Relaxed structures: amorphous Hf66Al19Si15 oxynitride with 50% N

A learned potential made each cell by melting and quenching, and DFT then relaxed it at 0 K.

A cell of the glass, with its volume free (Al7Hf25N29O29Si6), relaxed in r2SCAN+rVV10:
96
Lattice="10.6094 0 0 0 10.6094 0 0 0 10.6094" pbc="T T T"
Hf 1.859 8.753 0.027
Al 7.009 0.476 0.148
Hf 8.923 8.112 0.179
N 2.175 0.256 0.29
N 2.181 6.614 0.287
N 7.315 9.296 0.509
N -0.001 9.169 0.787
Hf 5.645 3.347 0.938
O 3.777 8.789 0.919
O 5.844 7.286 0.975
O 4.069 4.767 1.099
O 9.794 1.16 1.269
O 4.042 2.017 1.312
N 10.236 5.134 1.344
N 1.477 3.131 1.421
N 6.857 1.62 1.545
Hf 4.035 6.707 1.596
Hf 3.625 0.143 1.793
Hf 1.608 5.122 1.815
O 8.442 7.18 1.913
Hf 10.27 2.835 2.308
Hf 6.78 8.221 2.537
Hf 10.358 10.227 2.55
O 6.224 4.042 2.68
Si 6.861 0.634 2.881
N 5.547 10.092 3.014
N 2.647 6.732 3.145
N 1.838 9.888 3.182
O 8.195 10.184 3.187
Hf 9.471 5.952 3.269
O 5.319 6.965 3.301
N 0.326 1.434 3.611
O 10.268 8.246 3.563
N 8.824 3.782 3.69
N 0.706 4.92 3.699
Si 7.153 3.589 3.902
N 3.415 1.204 4.03
Si 1.746 0.721 4.183
O 6.84 1.836 4.207
O 7.669 7.515 4.3
Hf 1.626 8.117 4.378
Al 4.379 10.195 4.493
O 3.271 4.287 4.759
Hf 4.134 6.504 4.787
Si 1.72 4.893 5.035
N 3.563 8.62 5.129
Al 3.618 2.599 5.219
O 6.652 4.423 5.19
Hf 9.014 8.823 5.206
Al 9.735 4.027 5.395
N 9.421 5.842 5.459
O 1.547 0.584 5.795
Al 6.823 1.03 5.812
O 2.139 6.29 5.798
O 5.362 10.607 5.886
O 8.251 10.584 5.924
O 0.935 3.801 5.997
Hf 7.479 6.203 6.015
N 0.302 8.66 6.173
N 5.416 6.883 6.361
O 9.262 3.087 6.859
N 8.254 8.017 6.929
N 3.855 2.422 6.968
Hf 4.563 8.739 7.004
Hf 1.347 10.105 7.399
N 6.7 1.66 7.469
O 7.436 5.047 7.775
Hf 10.085 7.503 7.792
O 3.315 10.232 7.788
Hf 0.513 3.047 7.928
Hf 7.918 10.049 7.906
Al 5.197 6.352 8.069
Hf 4.927 0.91 8.21
O 4.178 4.996 8.197
N 6.017 9.542 8.236
Si 3.669 3.459 8.254
N 0.701 1.129 8.519
Hf 7.931 2.916 8.508
O 0.449 5.727 8.524
N 3.986 7.625 8.72
O 1.397 8.234 8.719
N 9.579 9.24 8.93
N 2.163 3.781 8.991
Hf 2.405 6.142 8.96
O 6.37 6.792 9.26
O 9.842 3.492 9.429
Si 7.438 5.571 9.376
N 8.242 1.009 9.47
O 4.458 2.6 9.461
N 8.892 6.4 9.636
Hf 10.121 0.362 10.013
N 7.002 4.086 10.095
Al 10.111 5.128 10.098
Hf 5.446 8.669 10.087
O 5.228 0.183 10.283
Hf 2.496 2.275 10.606

A cell of the glass, with its volume free (Al8Hf26N30O31Si6), relaxed in r2SCAN+rVV10:
101
Lattice="10.8201 0 0 0 10.8201 0 0 0 10.8201" pbc="T T T"
Hf 3.685 8.03 0.156
O 5.13 6.683 0.399
O 1.015 2.036 0.544
Al 10.153 9.146 0.54
O 4.799 9.656 0.68
Hf 7.263 2.676 0.914
O 9.399 3.599 0.929
N 6.183 4.369 0.885
Hf 9.536 5.744 0.891
O 2.687 6.401 0.91
O 10.717 7.527 1.042
O 5.968 1.193 1.344
O 0.69 5.186 1.282
O 0.252 10.47 1.286
Hf 4.018 4.891 1.612
Si 1.22 0.901 1.716
N 8.737 9.444 1.721
O 3.241 3 1.821
Hf 6.55 9.941 1.778
O 2.724 0.431 1.948
Hf 6.605 6.238 2.035
O 2.528 8.569 2.002
Hf 1.358 6.813 2.431
Al 9.988 2.981 2.532
N 8.385 2.055 2.664
Hf 9.496 0.18 2.774
N 8.565 6.032 2.841
N 6.642 8.144 2.797
Hf 4.377 1.462 2.869
N 0.412 1.594 3.058
N 5.108 5.588 3.191
O 2.489 5.328 3.288
Si 3.246 9.384 3.312
N 4.754 10.232 3.281
Hf 8.705 8.198 3.498
N 10.461 4.13 3.844
N 7.386 10.684 3.848
O 10.654 6.94 3.89
Si 7.395 1.611 4.047
N 5.941 2.399 3.985
Hf 1.839 3.345 4.125
Si 9.658 5.591 4.143
O 3.88 7.965 4.052
N 10.019 9.891 4.33
N 2.207 9.966 4.522
N 3.503 2.307 4.581
Hf 5.737 8.836 4.593
Hf 3.954 5.891 4.883
Hf 0.681 0.223 5.301
Si 4.989 2.787 5.382
N 7.746 8.32 5.36
N 8.297 1.779 5.529
N 0.78 2.332 5.743
Hf 9.704 3.183 5.694
O 5.021 4.405 5.742
O 2.305 4.62 5.67
N 9.02 5.379 5.731
Hf 8.449 10.319 5.779
O 5.422 7.065 5.912
Al 2.858 9.434 6.133
N 2.85 7.551 6.501
N 4.733 9.711 6.497
Hf 7.292 6.599 6.604
N 5.637 2.017 6.814
O 10.135 10.644 6.822
O 1.644 10.169 7.238
Al 5.784 0.214 7.255
Hf 1.57 3.538 7.257
N 7.522 10.488 7.625
O 3.163 2.66 7.684
Si 2.084 6.818 7.74
N 9.829 3.355 7.764
O 8.847 7.323 7.808
Hf 4.542 8.102 7.792
Hf 7.317 2.938 7.911
Hf 9.679 5.454 7.89
N 0.985 5.619 7.87
N 7.543 4.937 8.079
Al 0.171 10.286 8.31
N 6.216 7.238 8.528
Al 4.559 2.212 8.57
O 5.495 0.672 8.951
O 5.666 3.497 9.09
O 10.471 0.941 9.204
N 2.832 6.998 9.226
Hf 8.372 0.156 9.347
O 3.852 9.337 9.301
O 1.343 3.441 9.442
Hf 7.897 8.068 9.458
N 9.833 9.302 9.547
Hf 6.249 5.38 9.745
N 8.079 2.191 9.812
Hf 10.205 2.813 9.819
O 10.233 5.15 9.861
O 3.585 1.504 10.11
Hf 1.609 5.422 10.137
Al 4.471 10.785 10.166
O 3.309 4.341 10.48
O 7.198 9.758 10.459
Al 2.577 2.727 10.806
N 7.869 6.511 10.762

A cell of the glass, with its volume free (Al7Hf27N31O30Si6), relaxed in r2SCAN+rVV10:
101
Lattice="10.7425 0 0 0 10.7425 0 0 0 10.7425" pbc="T T T"
O 9.242 9.79 0.118
N 1.177 9.36 0.167
O 10.63 1.433 0.282
O 3.464 0.516 0.523
Hf 10.546 7.83 0.477
N 10.425 4.159 0.566
Hf 1.652 4.887 0.63
N 7.728 0.872 1.075
N 7.279 3.715 1.113
Al 7.168 7.44 1.139
O 5.291 2.292 1.348
O 8.447 6.219 1.3
O 4.769 8.94 1.386
Hf 2.74 9.565 1.407
N 2.032 3.191 1.693
Si 8.613 10.276 1.658
Si 6.89 2.132 1.859
Hf 0.023 2.586 1.888
Hf 3.421 1.855 2.123
N 7.737 8.877 2.218
O 2.432 6.275 2.288
N 6.078 6.574 2.358
O 1.969 0.5 2.467
N 10.586 7.393 2.51
Hf 7.542 5.051 2.828
N 9.764 10.442 2.877
O 9.077 3.465 3.166
Hf 4.306 5.762 3.185
Si 1.378 7.266 3.249
N 1.99 8.894 3.229
Hf 5.843 8.5 3.391
O 6.868 1.766 3.472
Hf 9.122 8.318 3.744
N 0.446 2.234 3.933
O 5.933 4.409 3.901
O 4.609 9.919 3.91
Hf 0.694 10.678 3.941
O 3.734 2.037 4.052
O 8.633 6.201 4.291
N 3.299 4.513 4.491
N 4.308 7.258 4.535
Al 3.3 8.914 4.531
Si 9.805 3.004 4.589
N 1.49 6.873 4.895
O 7.239 8.355 4.88
Al 7.425 1.305 5.094
Hf 2.062 2.965 5.078
O 10.291 9.288 5.176
Hf 4.972 3.185 5.274
O 10.187 4.403 5.331
N 8.983 2.087 5.735
Si 9.17 5.617 5.765
O 7.948 10.519 5.873
O 0.818 0.843 5.976
Hf 3.052 5.971 5.979
N 2.522 9.484 6.087
N 6.316 2.049 6.348
O 7.796 4.857 6.434
Hf 0.766 8.066 6.412
N 3.333 2.005 6.568
O 1.77 4.283 6.592
Al 7.17 9.057 6.554
Hf 9.731 0.253 6.751
N 9.964 6.688 6.771
O 5.599 9.793 6.939
N 4.591 4.46 6.995
Al 2.238 0.486 7.059
Hf 6.202 5.687 7.527
O 7.259 7.479 7.522
Hf 3.88 8.912 7.525
Hf 8.096 2.945 7.641
O 4.541 6.929 7.634
N 1.959 6.944 7.699
Hf 5.279 1.02 7.863
O 0.21 9.672 7.854
Hf 3.026 3.485 7.986
O 8.2 9.504 8.316
N 3.521 10.664 8.337
N 9.343 1.297 8.514
Hf 0.123 5.916 8.513
N 9.508 4.2 8.638
N 1.474 1.399 8.815
Si 7.976 7.952 8.995
N 6.777 2.139 9.072
N 6.797 4.907 9.249
O 4.178 2.357 9.341
N 1.594 4.334 9.302
Hf 3.11 6.573 9.385
Hf 0.099 2.889 9.5
N 9.313 7.001 9.581
O 5.853 10.504 9.585
Al 3.05 0.995 9.678
O 3.843 8.381 9.709
Hf 0.216 10.606 9.677
Hf 7.746 0.438 9.751
N 6.801 7.982 10.211
Hf 5.656 3.574 10.307
Hf 8.556 4.946 10.446
N 1.271 6.707 10.374
Al 5.336 9.034 10.439
O 3.984 4.993 10.46

A cell of the glass, with its volume free (Al8Hf26N30O31Si6), relaxed in r2SCAN+rVV10:
101
Lattice="10.7722 0 0 0 10.7722 0 0 0 10.7722" pbc="T T T"
O 10.009 1.985 0.211
Al 8.092 10.008 0.344
N 7.003 0.738 0.361
Hf 0.327 6.609 0.425
Hf 2.689 4.197 0.562
N 2.455 6.193 0.585
O 4.28 7.908 0.562
O 9.124 6.829 0.712
Al 0.299 10.13 0.676
N 8.48 4.144 1.06
Hf 6.186 8.238 1.135
N 1.011 8.493 1.189
N 6.66 6.244 1.273
Si 4.069 0.173 1.513
Al 2.735 7.756 1.47
Hf 10.537 3.388 1.569
O 1.823 2.722 1.728
O 4.299 4.514 1.808
O 4.92 1.539 2.008
O 7.898 9.5 2.075
O 5.252 9.878 2.082
O 10.615 5.353 2.237
N 0.06 0.163 2.35
O 8.522 1.572 2.41
Al 5.408 5.771 2.443
Hf 8.571 5.675 2.504
Hf 6.777 0.565 2.662
N 2.934 10.577 2.714
Hf 4.772 3.134 3.244
Hf 1.085 9.303 3.212
O 5.159 7.332 3.319
O 2.646 7.944 3.256
Si 9.763 1.085 3.372
Hf 1.803 1.483 3.445
N 10.705 2.516 3.722
O 7.831 7.072 3.764
O 6.432 2.186 3.91
N 5.964 4.782 3.889
Hf 4.348 9.258 4.021
O 10.309 8.66 4.232
O 6.452 9.834 4.211
O 8.775 4.514 4.281
Hf 8.249 8.865 4.267
N 3.237 2.577 4.392
N 9.048 0.309 4.781
O 1.243 10.673 4.798
Hf 7.195 3.64 5.185
N 3.464 5.255 5.208
Hf 5.222 6.31 5.221
Hf 10.493 3.913 5.438
O 0.238 5.915 5.482
N 3.82 7.967 5.626
O 4.419 10.544 5.6
Si 3.16 3.649 5.74
Hf 2.148 6.718 5.745
Hf 10.544 9.888 6.09
Si 8.449 1.081 6.265
O 6.866 1.515 6.259
N 8.944 2.764 6.278
O 8.754 8.414 6.255
N 1.634 3.369 6.502
N 6.485 5.098 6.652
N 4.407 3.173 6.809
O 6.054 7.77 6.942
N 0.797 8.26 6.875
Hf 5.004 1.218 6.985
O 0.528 0.596 7.249
Hf 4.167 9.25 7.234
Hf 9.919 6.785 7.272
Al 1.889 1.695 7.444
N 8.879 10.689 7.503
N 10.099 4.733 7.632
Si 6.633 6.414 7.739
N 3.199 0.428 7.826
N 2.406 6.226 7.796
Al 8.711 3.616 7.947
Hf 7.535 9.106 8.088
N 5.81 10.237 8.162
Si 1.555 7.698 8.299
N 8.133 6.888 8.369
Hf 5.245 3.981 8.486
Hf 1.193 4.458 8.502
O 8.818 2.156 8.875
O 1.068 2.432 8.873
N 2.917 8.57 8.905
O 5.641 2.067 8.956
Hf 10.36 0.888 9.055
N 5.652 6.089 9.116
O 7.457 4.112 9.224
N 0.247 6.983 9.155
N 3.46 4.357 9.496
Al 2.796 10.42 9.472
Hf 3.727 6.587 9.641
Al 5.661 0.476 9.814
O 1.217 0.009 10.102
N 7.137 8.714 10.213
Hf 7.7 5.925 10.322
O 9.641 10.146 10.386
N 4.051 0.15 10.648
O 0.665 4.436 10.639
Hf 8.072 2.494 10.722

A cell of the glass, with its volume free (Al7Hf27N31O30Si6), relaxed in r2SCAN+rVV10:
101
Lattice="10.778 0 0 0 10.778 0 0 0 10.778" pbc="T T T"
O 4.238 8.004 0.008
N 6.757 1.016 0.103
N 9.468 2.039 0.208
Hf 5.179 2.277 0.214
Hf 6.234 9.85 0.534
N 7.34 5.543 0.59
O 0.104 10.522 0.653
N 4.186 0.176 0.809
Hf 5.721 6.781 0.858
O 0.788 3.233 1.215
N 8.264 10.15 1.328
Hf 0.374 8.356 1.351
Al 0.29 1.402 1.502
N 1.652 6.706 1.54
Hf 7.979 1.69 1.656
N 6.449 3.21 1.652
Si 7.508 4.537 1.909
Hf 0.054 5.023 1.877
O 4.205 5.665 1.937
O 3.928 2.482 2.012
O 9.795 6.893 1.958
Si 3.476 0.867 2.223
O 5.915 8.191 2.221
N 1.823 0.849 2.476
N 9.004 4.034 2.57
Hf 4.915 3.89 3.047
N 9.99 1.19 3.079
O 6.625 5.304 3.142
O 10.609 9.016 3.167
Hf 2.818 6.336 3.28
Hf 8.896 10.197 3.341
O 7.295 0.898 3.404
O 4.186 0.353 3.589
Al 9.645 2.863 3.864
N 0.797 5.709 3.879
Al 5.95 7.697 3.948
O 8.028 8.115 4.006
Hf 9.893 7.121 4.075
O 0.571 2.992 4.339
N 3.887 7.684 4.329
Hf 1.137 0.925 4.369
N 5.828 3.008 4.616
N 3.524 4.728 4.601
O 6.011 9.282 4.807
Hf 3.982 9.672 4.926
Hf 7.235 4.629 5.109
Hf 1.55 4.422 5.319
O 6.076 6.474 5.306
N 1.949 10.045 5.336
Hf 7.175 1.404 5.426
N 8.643 3.021 5.374
O 8.873 5.864 5.365
N 8.525 10.555 5.355
Al 7.573 9.032 5.5
N 10.298 8.151 5.766
O 2.47 2.207 6.01
Hf 4.47 2.867 6.186
Hf 4.152 6.232 6.25
Hf 1.301 8.482 6.472
N 2.114 6.496 6.579
N 5.319 1.032 6.662
O 0.038 1.243 6.674
O 6.417 4.124 6.836
Al 9.737 2.802 6.912
O 0.288 4.321 6.936
O 4.458 9.195 6.874
Hf 9.061 6.918 7.091
N 7.943 8.663 7.234
O 8.212 1.432 7.321
Hf 9.365 10.458 7.298
Al 1.733 1.326 7.521
N 3.967 4.38 7.55
Si 4.58 10.656 7.716
Al 1.097 5.649 7.913
O 5.125 6.756 7.955
O 0.355 9.511 8.065
N 2.986 0.182 8.287
N 10.638 6.915 8.409
N 7.75 6.184 8.513
Hf 6.339 8.247 8.476
O 9.314 3.322 8.582
Hf 6.122 4.936 8.618
O 1.137 2.245 8.863
Si 3.382 4.248 9.151
Si 0.278 8.331 9.239
N 5.315 9.968 9.177
N 8.847 10.656 9.269
Hf 8.062 1.814 9.368
O 6.392 3.149 9.482
N 1.895 5.032 9.456
O 3.647 2.816 9.814
Hf 0.043 3.362 9.987
Hf 3.35 9.874 10.018
O 4.478 5.3 10.054
N 1.754 8.367 10.076
Hf 8.671 6.622 10.294
N 6.943 8.053 10.421
N 9.856 8.449 10.459
Hf 2.732 6.624 10.632
O 10.147 5.213 10.743
Si 9.365 10.121 10.769

A cell of the glass, with its volume free (Al8Hf26N30O31Si6), relaxed in r2SCAN+rVV10:
101
Lattice="10.6425 0 0 0 10.6425 0 0 0 10.6425" pbc="T T T"
N 7.889 5.7 0.081
O 1.697 5.568 0.32
N 6.271 7.924 0.326
O 10.115 10.614 0.27
N 3.286 3.522 0.398
N 3.715 8.449 0.565
O 4.836 5.521 0.827
Al 0.996 0.244 1.073
N 7.76 1.204 1.112
O 5.905 3.218 1.187
O 9.829 3.63 1.24
Hf 1.877 7.471 1.189
Hf 7.702 9.614 1.191
Hf 3.675 0.001 1.298
O 10.382 6.826 1.331
Hf 1.468 3.613 1.373
Si 4.485 4.016 1.499
Si 5.134 8.346 1.496
Hf 6.75 6.118 1.727
Al 5.965 1.478 1.775
O 1.123 9.296 1.908
N 5.727 9.932 2.009
N 1.751 1.538 2.158
O 8.134 7.769 2.276
O 4.418 1.443 2.637
Si 9.457 6.861 2.7
Al 8.278 1.262 2.913
N 3.528 4.127 2.934
N 5.279 7.475 2.922
Si 9.746 3.895 2.962
N 8.712 5.313 3.048
O 8.66 10.178 3.063
N 0.708 4.353 3.248
N 2.375 7.119 3.193
O 6.018 4.976 3.266
O 3.181 9.923 3.395
O 6.665 1.475 3.58
Hf 2.927 2.229 3.621
N 9.256 2.491 3.815
Hf 4.243 5.982 3.938
N 10.336 7.609 3.938
Hf 1.493 8.954 3.94
Hf 5.002 9.49 4.136
Hf 1.1 5.911 4.542
Hf 7.405 4.995 4.793
Hf 8.831 8.925 4.756
O 6.839 9.2 5.085
N 0.045 10.412 5.156
Al 9.711 1.43 5.301
O 2.024 2.034 5.331
N 8.043 6.935 5.309
Hf 6.29 1.496 5.548
O 2.929 5.734 5.517
O 4.416 8.009 5.542
N 4.733 0.262 5.616
O 5.638 5.799 5.683
O 6.043 3.401 5.905
O 8.152 0.731 6.016
N 1.535 8.279 6.017
N 0.28 5.468 6.338
O 8.439 4.4 6.43
Hf 6.296 7.657 6.37
Si 0.372 9.417 6.54
O 10.192 2.298 6.782
Hf 9.269 6.398 6.944
Hf 3.015 7.214 6.986
N 9.394 8.846 7.014
Hf 1.468 1.536 7.059
Al 4.567 10.481 7.436
Hf 5.859 4.691 7.557
O 7.265 6.326 7.723
Al 8.877 3.208 7.794
Al 0.946 4.63 7.79
O 3.268 1.018 7.891
O 6.023 1.009 7.866
N 0.892 10.214 7.998
Hf 7.728 10.426 7.952
O 1.871 3.166 8.133
N 6.186 8.964 8.051
O 2.153 5.837 8.316
N 3.504 9.052 8.259
N 4.743 6.499 8.478
O 7.293 3.78 8.583
N 4.664 3.567 8.826
O 10.061 4.249 8.765
N 8.456 1.601 8.875
N 9.619 6.983 9.031
Si 2.173 9.672 9.108
Hf 10.122 8.938 9.18
Al 4.792 8.23 9.353
Hf 7.495 7.337 9.45
Hf 6.206 2.289 9.574
Hf 3.02 2.056 9.663
Hf 3.581 5.202 9.683
N 8.233 9.35 9.774
O 1.34 8.415 9.888
N 2.299 0.156 10.372
O 0.852 2.378 10.427
Hf 9.811 5.509 10.43
N 4.856 1.088 10.614
Hf 9.452 1.823 10.59
